Relaxed structures: P4132 Nb3Al2C(100) on R-3c AlF3(01-12)

1 cell of Nb3Al2C(100) on 2 of AlF3(01-12), with [010] along [20-2-1]; the film is strained by −0.2% and −4.2% in the plane and +1.8% along its normal. The learned potential PET-MAD placed the film on the substrate, for up to three pairs of terminations. DFT then relaxed up to 6 Å on each side of the interface, with the rest of the substrate held and the rest of the film rigid, and the same atoms of each slab alone.

The interface (38 Al, 7 C, 72 F and 21 Nb atoms), relaxed in r2SCAN+rVV10:
138
Lattice="4.7951 4.9969 0 -4.7951 4.9969 0 0 0 48" pbc="T T F"
F -0.484 1.122 7.157
F -0.484 6.119 7.157
F 1.519 2.048 8.538
F -3.69 4.502 8.483
F 1.105 4.502 8.483
F 1.519 7.045 8.538
Al 0.034 0.986 8.739
Al 0.034 5.983 8.739
Al -2.402 3.463 9.088
Al 2.393 3.463 9.088
F -0.945 2.482 9.25
F -1.369 4.879 9.201
F 3.426 4.879 9.201
F -0.945 7.479 9.25
F 0.468 0.884 10.593
F 0.468 5.881 10.593
F -2.943 3.39 10.732
F 1.852 3.39 10.732
F -1.443 1.811 12.034
F -0.96 4.304 12.03
F 3.835 4.304 12.03
F -1.443 6.808 12.034
Al 0.007 0.793 12.353
Al -2.393 3.288 12.432
Al 2.402 3.288 12.432
Al 0.007 5.79 12.353
F 0.957 2.273 12.75
F -3.354 4.771 12.75
F 1.441 4.771 12.75
F 0.956 7.269 12.75
F -0.484 0.692 14.129
F -1.913 3.191 14.129
F 2.882 3.191 14.129
F -0.485 5.689 14.129
F 1.441 1.61 15.508
F -3.839 4.108 15.508
F 0.956 4.108 15.508
F 1.441 6.607 15.508
Al 0 0.593 15.858
Al -2.398 3.092 15.858
Al 2.398 3.092 15.858
Al 0 5.59 15.858
F -0.956 2.075 16.207
F -1.441 4.573 16.207
F 3.354 4.573 16.207
F -0.956 7.072 16.207
F 1.913 2.993 17.586
F -4.311 5.491 17.586
F 0.484 5.491 17.586
F 1.913 7.99 17.586
F -0.957 3.911 18.965
F -1.441 6.409 18.965
F 3.354 6.409 18.965
F -0.957 8.908 18.965
Al 0 0.395 19.315
Al -2.398 2.894 19.315
Al 2.398 2.894 19.315
Al 0 5.392 19.315
F 0.956 1.877 19.664
F -3.354 4.376 19.664
F 1.441 4.376 19.664
F 0.957 6.874 19.664
F -1.913 2.795 21.043
F -0.484 5.293 21.043
F 4.311 5.293 21.043
F -1.913 7.792 21.043
F 0.935 3.698 22.439
F -3.362 6.201 22.442
F 1.436 6.198 22.384
F 0.943 8.71 22.419
Al -2.41 2.692 22.733
Al -0.014 0.194 22.811
Al 2.388 2.689 22.774
Al -0.002 5.192 22.783
F -0.973 1.686 23.129
F -1.453 4.175 23.133
F 3.328 4.177 23.122
F -0.959 6.674 23.127
F 1.847 7.533 24.437
F 1.903 2.586 24.511
F 0.516 5.138 24.524
F -4.381 5.093 24.55
F -0.909 3.476 25.718
F -1.461 5.942 25.832
F 3.289 5.929 25.921
F -0.951 8.47 25.899
Al -2.364 2.499 26.073
Al -2.415 7.445 26.231
Al -0.02 4.959 26.258
Al -0.034 9.935 26.404
F -3.301 3.975 26.475
F 0.897 1.474 26.597
F 1.443 3.971 26.587
F 0.902 6.553 26.645
F -1.847 2.494 27.737
F -1.852 7.277 27.868
C -0.27 9.627 28.622
Nb 0.188 7.212 28.921
Al -0.356 4.484 29.196
Nb -1.234 1.468 29.395
Nb -3.512 4.732 30.006
Al 3.316 3.864 30.169
C 1.713 7.627 30.294
Nb 0.943 2.501 30.806
Al -1.339 6.278 30.977
Nb 1.399 5.557 31.103
Nb -1.546 3.329 31.731
Al 4.128 5.587 31.993
C 0.5 3.873 32.348
Nb 0.506 8.021 32.268
Al -3.039 5.587 32.797
Nb 2.558 3.423 32.978
Nb -0.268 5.447 33.584
Al 2.396 6.313 33.754
Nb 0.115 2.547 34.145
C -0.612 7.559 34.145
Al -2.386 3.813 34.566
Nb -0.265 9.657 34.746
Nb -2.227 6.712 35.399
Al 1.745 4.512 35.544
C 0.533 1.319 35.97
Nb 0.529 7.096 35.956
Al -0.682 4.519 36.383
Nb -1.505 1.728 36.523
Nb -3.455 4.654 37.173
Al 3.456 3.812 37.374
Nb 0.968 2.569 37.76
C 1.693 7.556 37.766
Al -1.353 6.306 38.199
Nb 1.342 5.445 38.297
Nb -1.445 3.351 38.975
Al 4.13 5.589 39.191
Nb 0.511 8.015 39.461
C 0.559 3.776 39.629
Nb 2.524 3.395 40.084
Al -2.966 5.518 40.052
Nb -0.228 5.464 40.636
Al 2.3 6.371 40.878

The strained slab of P4132 Nb3Al2C(100) alone (14 Al, 7 C and 21 Nb atoms), relaxed in r2SCAN+rVV10:
42
Lattice="4.7951 4.9969 0 -4.7951 4.9969 0 0 0 25.6" pbc="T T F"
C -0.316 9.477 6.74
Nb 0.216 7.336 6.942
Al -0.51 4.415 7.154
Nb -1.254 1.512 7.296
Nb -3.467 4.736 7.941
Al 3.24 3.85 8.162
C 1.762 7.596 8.247
Nb 0.902 2.49 8.744
Al -1.355 6.298 8.925
Nb 1.336 5.525 9.069
Nb -1.572 3.309 9.726
Al 4.095 5.579 9.92
Nb 0.492 8.006 10.229
C 0.47 3.857 10.307
Al -3.059 5.575 10.745
Nb 2.539 3.422 10.928
Nb -0.286 5.439 11.555
Al 2.379 6.301 11.707
Nb 0.099 2.537 12.092
C -0.63 7.551 12.1
Al -2.398 3.805 12.524
Nb -0.278 9.649 12.704
Nb -2.239 6.704 13.358
Al 1.733 4.504 13.502
C 0.52 1.311 13.928
Nb 0.517 7.088 13.914
Al -0.694 4.511 14.342
Nb -1.517 1.72 14.481
Nb -3.468 4.646 15.131
Al 3.444 3.804 15.332
Nb 0.956 2.562 15.718
C 1.681 7.548 15.725
Al -1.365 6.299 16.157
Nb 1.329 5.438 16.255
Nb -1.457 3.343 16.933
Al 4.118 5.581 17.149
Nb 0.498 8.007 17.419
C 0.546 3.769 17.587
Nb 2.512 3.387 18.043
Al -2.979 5.51 18.01
Nb -0.24 5.456 18.594
Al 2.288 6.363 18.836

The interface (38 Al, 7 C, 72 F and 21 Nb atoms), relaxed in r2SCAN+rVV10:
138
Lattice="4.7951 4.9969 0 -4.7951 4.9969 0 0 0 48" pbc="T T F"
F -0.484 1.122 7.103
F -0.484 6.119 7.103
F -3.69 4.502 8.429
F 1.105 4.502 8.429
F 1.519 2.048 8.484
F 1.519 7.045 8.484
Al 0.034 0.986 8.685
Al 0.034 5.983 8.685
Al -2.402 3.463 9.033
Al 2.393 3.463 9.033
F -1.369 4.879 9.146
F 3.426 4.879 9.146
F -0.945 2.482 9.195
F -0.945 7.479 9.195
F 0.468 0.884 10.538
F 0.468 5.881 10.538
F -2.943 3.39 10.678
F 1.852 3.39 10.678
F -1.443 1.811 11.979
F -0.96 4.304 11.976
F 3.835 4.304 11.976
F -1.443 6.808 11.979
Al 0.007 0.793 12.298
Al 0.007 5.79 12.298
Al -2.393 3.288 12.377
Al 2.402 3.288 12.377
F 0.957 2.273 12.695
F -3.354 4.771 12.695
F 1.441 4.771 12.695
F 0.956 7.269 12.695
F -0.484 0.692 14.074
F -1.913 3.191 14.074
F 2.882 3.191 14.074
F -0.485 5.689 14.074
F 1.441 1.61 15.454
F -3.839 4.108 15.454
F 0.956 4.108 15.454
F 1.441 6.607 15.454
Al 0 0.593 15.803
Al -2.398 3.092 15.803
Al 2.398 3.092 15.803
Al 0 5.59 15.803
F -0.956 2.075 16.152
F -1.441 4.573 16.152
F 3.354 4.573 16.152
F -0.956 7.072 16.152
F 1.913 2.993 17.532
F -4.311 5.491 17.532
F 0.484 5.491 17.532
F 1.913 7.99 17.532
F -0.957 3.911 18.911
F -1.441 6.409 18.911
F 3.354 6.409 18.911
F -0.957 8.908 18.911
Al 0 0.395 19.26
Al -2.398 2.894 19.26
Al 2.398 2.894 19.26
Al 0 5.392 19.26
F 0.956 1.877 19.609
F -3.354 4.376 19.609
F 1.441 4.376 19.609
F 0.957 6.874 19.609
F -1.913 2.795 20.989
F -0.484 5.293 20.989
F 4.311 5.293 20.989
F -1.913 7.792 20.989
F 1.443 6.21 22.348
F 0.947 3.703 22.373
F -3.357 6.204 22.379
F 0.949 8.704 22.373
Al -2.399 2.696 22.711
Al 2.392 2.691 22.72
Al -0.003 5.197 22.695
Al -0.003 0.191 22.759
F -0.959 1.683 23.081
F -1.442 4.179 23.078
F 3.336 4.177 23.079
F -0.956 6.678 23.075
F 0.499 5.13 24.413
F 1.896 7.588 24.439
F 1.884 2.569 24.456
F -4.309 5.081 24.494
F -0.964 8.473 25.741
F -0.944 3.542 25.791
F 3.338 5.959 25.754
F -1.466 5.982 25.938
Al 0.007 5.013 26.101
Al 2.417 7.451 26.137
Al 2.365 2.514 26.179
Al -0.045 9.945 26.301
F -3.287 3.97 26.548
F 1.386 4.005 26.51
F 0.928 6.47 26.53
F 0.949 1.468 26.58
F -1.818 2.305 27.759
F -1.955 7.607 27.87
Al -0.973 8.817 28.937
Nb -3.284 4.785 29.205
Nb -1.251 1.946 29.767
Al -0.508 4.832 29.799
C 0.712 1.506 30.24
Nb 0.845 7.313 30.49
Al 1.987 4.715 30.71
Nb -2.075 6.873 30.939
Nb -0.048 9.837 31.57
Al -2.111 4.007 31.667
Nb 0.322 2.73 32.099
C -0.422 7.741 32.121
Al 2.654 6.484 32.531
Nb -0.042 5.628 32.697
Nb 2.796 3.575 33.362
Al -2.812 5.763 33.506
C 0.766 3.974 33.923
Nb 0.771 8.172 33.923
Al -0.44 0.781 34.345
Nb -1.262 3.574 34.494
Nb 1.571 5.643 35.16
Al -1.109 6.488 35.342
Nb 1.194 2.746 35.738
C 1.924 7.739 35.743
Al 3.691 3.999 36.138
Nb -3.216 4.838 36.299
Nb -1.265 1.896 36.931
Al -0.427 4.72 37.11
C 0.796 1.474 37.5
Nb 0.783 7.269 37.572
Al 1.994 4.726 37.955
Nb -1.965 6.944 38.142
Nb -0.025 9.837 38.754
Al -2.126 4.022 38.887
Nb 0.354 2.778 39.193
C -0.391 7.728 39.401
Al 2.751 6.429 39.78
Nb -0.003 5.601 40.074
Nb 2.787 3.491 40.627
Al -2.958 5.82 40.706
C 0.827 3.916 40.901
Nb 0.965 8.129 40.863

The strained slab of P4132 Nb3Al2C(100) alone (14 Al, 7 C and 21 Nb atoms), relaxed in r2SCAN+rVV10:
42
Lattice="4.7951 4.9969 0 -4.7951 4.9969 0 0 0 25.6" pbc="T T F"
Al -1.042 8.897 6.826
Nb -3.328 4.744 7.088
Nb -1.279 1.843 7.603
Al -0.582 4.71 7.686
C 0.675 1.455 8.103
Nb 0.771 7.263 8.26
Al 1.914 4.66 8.548
Nb -2.098 6.869 8.722
Nb -0.097 9.794 9.449
Al -2.184 3.958 9.541
Nb 0.271 2.683 9.938
C -0.457 7.697 9.948
Al 2.583 6.442 10.363
Nb -0.097 5.594 10.527
Nb 2.744 3.53 11.202
Al -2.863 5.735 11.349
C 0.713 3.941 11.756
Nb 0.715 8.133 11.768
Al -0.496 0.742 12.188
Nb -1.319 3.533 12.325
Nb 1.52 5.6 12.996
Al -1.159 6.445 13.178
Nb 1.143 2.703 13.574
C 1.873 7.697 13.579
Al 3.64 3.956 13.974
Nb -3.267 4.796 14.135
Nb -1.316 1.853 14.768
Al -0.478 4.677 14.946
C 0.745 1.431 15.336
Nb 0.732 7.227 15.408
Al 1.943 4.683 15.791
Nb -2.016 6.902 15.978
Nb -0.076 9.794 16.59
Al -2.177 3.979 16.723
Nb 0.303 2.735 17.029
C -0.442 7.685 17.237
Al 2.7 6.386 17.616
Nb -0.054 5.559 17.91
Nb 2.736 3.449 18.463
Al -3.009 5.778 18.542
C 0.776 3.873 18.737
Nb 0.913 8.086 18.699

The interface (38 Al, 7 C, 72 F and 21 Nb atoms), relaxed in r2SCAN+rVV10:
138
Lattice="4.7951 4.9969 0 -4.7951 4.9969 0 0 0 48" pbc="T T F"
F -0.484 1.122 7.139
F -0.484 6.119 7.139
F 1.519 2.048 8.52
F -3.69 4.502 8.465
F 1.105 4.502 8.465
F 1.519 7.045 8.52
Al 0.034 0.986 8.72
Al 0.034 5.983 8.72
Al -2.402 3.463 9.069
Al 2.393 3.463 9.069
F -0.945 2.482 9.231
F -1.369 4.879 9.182
F 3.426 4.879 9.182
F -0.945 7.479 9.231
F 0.468 0.884 10.574
F 0.468 5.881 10.574
F -2.943 3.39 10.713
F 1.852 3.39 10.713
F -1.443 1.811 12.015
F -0.96 4.304 12.012
F 3.835 4.304 12.012
F -1.443 6.808 12.015
Al 0.007 0.793 12.334
Al 0.007 5.79 12.334
Al -2.393 3.288 12.413
Al 2.402 3.288 12.413
F 0.957 2.273 12.731
F -3.354 4.771 12.731
F 1.441 4.771 12.731
F 0.956 7.269 12.731
F -0.484 0.692 14.11
F -1.913 3.191 14.11
F 2.882 3.191 14.11
F -0.485 5.689 14.11
F 1.441 1.61 15.49
F -3.839 4.108 15.49
F 0.956 4.108 15.49
F 1.441 6.607 15.49
Al 0 0.593 15.839
Al -2.398 3.092 15.839
Al 2.398 3.092 15.839
Al 0 5.59 15.839
F -0.956 2.075 16.188
F -1.441 4.573 16.188
F 3.354 4.573 16.188
F -0.956 7.072 16.188
F 1.913 2.993 17.567
F -4.311 5.491 17.567
F 0.484 5.491 17.567
F 1.913 7.99 17.567
F -0.957 3.911 18.947
F -1.441 6.409 18.947
F 3.354 6.409 18.947
F -0.957 8.908 18.947
Al 0 0.395 19.296
Al -2.398 2.894 19.296
Al 2.398 2.894 19.296
Al 0 5.392 19.296
F 0.956 1.877 19.645
F -3.354 4.376 19.645
F 1.441 4.376 19.645
F 0.957 6.874 19.645
F -1.913 2.795 21.024
F -0.484 5.293 21.024
F 4.311 5.293 21.024
F -1.913 7.792 21.024
F 0.94 3.685 22.433
F 1.46 6.194 22.354
F 0.963 8.691 22.425
F -3.342 6.188 22.471
Al -2.385 2.682 22.742
Al 0.011 5.193 22.718
Al -0.007 0.176 22.793
Al 2.403 2.683 22.776
F -0.939 1.683 23.096
F -1.427 4.176 23.128
F 3.32 4.184 23.067
F -0.931 6.675 23.097
F 0.547 5.18 24.442
F 2.025 2.616 24.541
F -4.442 4.999 24.526
F 1.946 7.486 24.472
F -0.877 3.537 25.804
F 3.309 5.928 25.972
Al 0.058 5.024 26.096
F -1.411 5.963 26.076
F -0.97 8.447 26.103
Al -2.308 2.493 26.169
Al 2.337 2.481 26.341
F 0.861 1.502 26.385
F -3.255 3.969 26.391
Al 0.013 9.929 26.41
F 1.385 4.029 26.599
F 0.956 6.475 26.709
F -1.845 2.535 27.867
F -2.361 7.309 28.04
Al -4.51 4.71 29.267
Nb 1.211 6.913 29.29
C -0.647 6.538 29.827
Nb -0.881 2.247 29.9
Al 2.647 4.703 30.157
Nb -2.668 6.807 30.205
Nb -0.033 4.793 30.889
Al -2.708 3.99 31.061
C 0.466 2.673 31.42
Nb -0.357 7.74 31.59
Al 2.116 6.475 31.955
Nb 0.01 0.612 32.089
Nb 1.959 3.518 32.703
Al -2.017 5.728 32.878
Nb -0.783 3.144 33.28
C -0.813 8.985 33.344
Al 0.406 5.733 33.723
Nb 1.24 8.548 33.903
Nb 3.197 5.611 34.567
Al 1.092 1.461 34.717
C -1.94 2.713 35.118
Nb -1.211 7.713 35.112
Al 1.092 3.974 35.514
Nb -1.587 4.816 35.693
Nb 1.245 6.872 36.319
Al -4.378 4.687 36.499
Nb -0.787 2.272 36.946
C -0.803 6.445 36.895
Al 2.795 4.689 37.338
Nb -2.837 6.893 37.49
Nb 0.015 4.805 38.109
Al -2.68 3.983 38.298
Nb -0.361 7.695 38.631
C 0.451 2.735 38.772
Al 2.128 6.458 39.129
Nb -0.004 0.623 39.301
Nb 2.115 3.596 39.946
Al -2.111 5.716 40.184
Nb -0.86 3.227 40.293
C -0.691 8.927 40.441
Al 0.42 5.665 40.917
Nb 1.127 8.437 40.957

The strained slab of P4132 Nb3Al2C(100) alone (14 Al, 7 C and 21 Nb atoms), relaxed in r2SCAN+rVV10:
42
Lattice="4.7951 4.9969 0 -4.7951 4.9969 0 0 0 25.6" pbc="T T F"
Nb 1.23 6.734 6.916
Al 0.461 9.484 6.968
C -0.605 6.325 7.429
Nb -0.771 1.953 7.608
Al 2.717 4.434 7.715
Nb -2.598 6.513 7.986
Nb 0.023 4.569 8.567
Al -2.615 3.719 8.771
C 0.524 2.462 9.117
Nb -0.28 7.485 9.273
Al 2.181 6.191 9.593
Nb 0.076 0.364 9.785
Nb 2.031 3.277 10.383
Al -1.944 5.476 10.571
Nb -0.721 2.898 10.96
C -0.744 8.734 11.018
Al 0.483 5.487 11.398
Nb 1.306 8.294 11.584
Nb 3.264 5.365 12.248
Al 1.161 1.213 12.4
C -1.871 2.465 12.801
Nb -1.142 7.465 12.796
Al 1.161 3.725 13.197
Nb -1.518 4.568 13.376
Nb 1.314 6.623 14.003
Al 0.486 9.435 14.183
Nb -0.719 2.023 14.629
C -0.734 6.197 14.579
Al 2.864 4.441 15.021
Nb -2.769 6.644 15.174
Nb 0.084 4.556 15.793
Al -2.611 3.735 15.982
Nb -0.292 7.446 16.315
C 0.519 2.487 16.456
Al 2.196 6.209 16.813
Nb 0.065 0.374 16.985
Nb 2.184 3.347 17.629
Al -2.042 5.468 17.868
Nb -0.791 2.979 17.977
C -0.622 8.678 18.125
Al 0.488 5.417 18.6
Nb 1.195 8.188 18.64
